Relaxed structures from a DFT study of gaseous YCp3; name: tris(cyclopentadienyl)yttrium

They can include metastable forms and fragments. An ion may have rearranged or come apart. Learned potentials proposed many of the starting structures.

The neutral form of YCp3 (15 C, 15 H and 1 Y atoms, singlet), relaxed in ωB97X-D3(BJ):
31
pbc="F F F"
Y 0 0 0.001
C 0.049 1.514 2.185
C -0.812 2.213 1.308
C -0.052 2.65 0.199
C 1.3 2.266 0.417
C 1.362 1.565 1.641
H -0.235 1.065 3.139
H -1.88 2.366 1.449
H -0.426 3.231 -0.647
H 2.138 2.481 -0.246
H 2.256 1.139 2.096
C -2.124 -0.52 -1.51
C -2.576 0.352 -0.481
C -2.514 -0.348 0.743
C -2.024 -1.656 0.476
C -1.818 -1.766 -0.918
H -2.075 -0.285 -2.575
H -2.917 1.378 -0.621
H -2.797 0.038 1.722
H -1.884 -2.452 1.21
H -1.464 -2.652 -1.443
C 1.245 -2.267 -0.547
C 2.127 -1.563 0.317
C 2.63 -0.447 -0.39
C 2.025 -0.425 -1.667
C 1.183 -1.566 -1.771
H 0.719 -3.19 -0.305
H 2.409 -1.861 1.329
H 3.341 0.284 -0.008
H 2.214 0.307 -2.455
H 0.6 -1.849 -2.648

The cation of YCp3 (15 C, 15 H and 1 Y atoms, charge +1, doublet), relaxed in ωB97X-D3(BJ):
31
pbc="F F F"
Y -0.008 0.005 0.004
C 0.066 1.456 2.186
C -0.802 2.159 1.3
C -0.03 2.62 0.194
C 1.308 2.245 0.415
C 1.368 1.52 1.656
H -0.22 1.012 3.141
H -1.854 2.377 1.478
H -0.402 3.218 -0.639
H 2.159 2.512 -0.211
H 2.273 1.144 2.134
C -2.092 -0.477 -1.515
C -2.559 0.375 -0.498
C -2.503 -0.345 0.747
C -2.001 -1.632 0.483
C -1.769 -1.732 -0.92
H -2.051 -0.246 -2.58
H -2.953 1.382 -0.636
H -2.846 0.023 1.714
H -1.877 -2.437 1.21
H -1.483 -2.636 -1.456
C 1.224 -2.262 -0.539
C 2.08 -1.561 0.326
C 2.575 -0.423 -0.377
C 1.976 -0.403 -1.672
C 1.159 -1.54 -1.785
H 0.742 -3.217 -0.33
H 2.374 -1.869 1.33
H 3.345 0.26 -0.021
H 2.177 0.328 -2.457
H 0.622 -1.856 -2.679

The anion of YCp3 (15 C, 15 H and 1 Y atoms, charge -1, doublet), relaxed in ωB97X-D3(BJ):
31
pbc="F F F"
Y 0 0 0.001
C 0.073 1.544 2.204
C -0.793 2.22 1.306
C -0.025 2.683 0.206
C 1.328 2.325 0.449
C 1.388 1.625 1.673
H -0.21 1.08 3.15
H -1.869 2.344 1.429
H -0.396 3.249 -0.65
H 2.166 2.519 -0.223
H 2.281 1.186 2.12
C -2.164 -0.51 -1.515
C -2.647 0.344 -0.488
C -2.588 -0.358 0.735
C -2.068 -1.655 0.48
C -1.831 -1.753 -0.916
H -2.102 -0.267 -2.577
H -2.964 1.38 -0.621
H -2.85 0.038 1.718
H -1.919 -2.443 1.218
H -1.44 -2.627 -1.436
C 1.287 -2.319 -0.574
C 2.138 -1.603 0.31
C 2.624 -0.468 -0.389
C 2.046 -0.459 -1.685
C 1.232 -1.618 -1.798
H 0.74 -3.23 -0.329
H 2.399 -1.897 1.328
H 3.308 0.281 0.009
H 2.224 0.279 -2.468
H 0.633 -1.89 -2.669
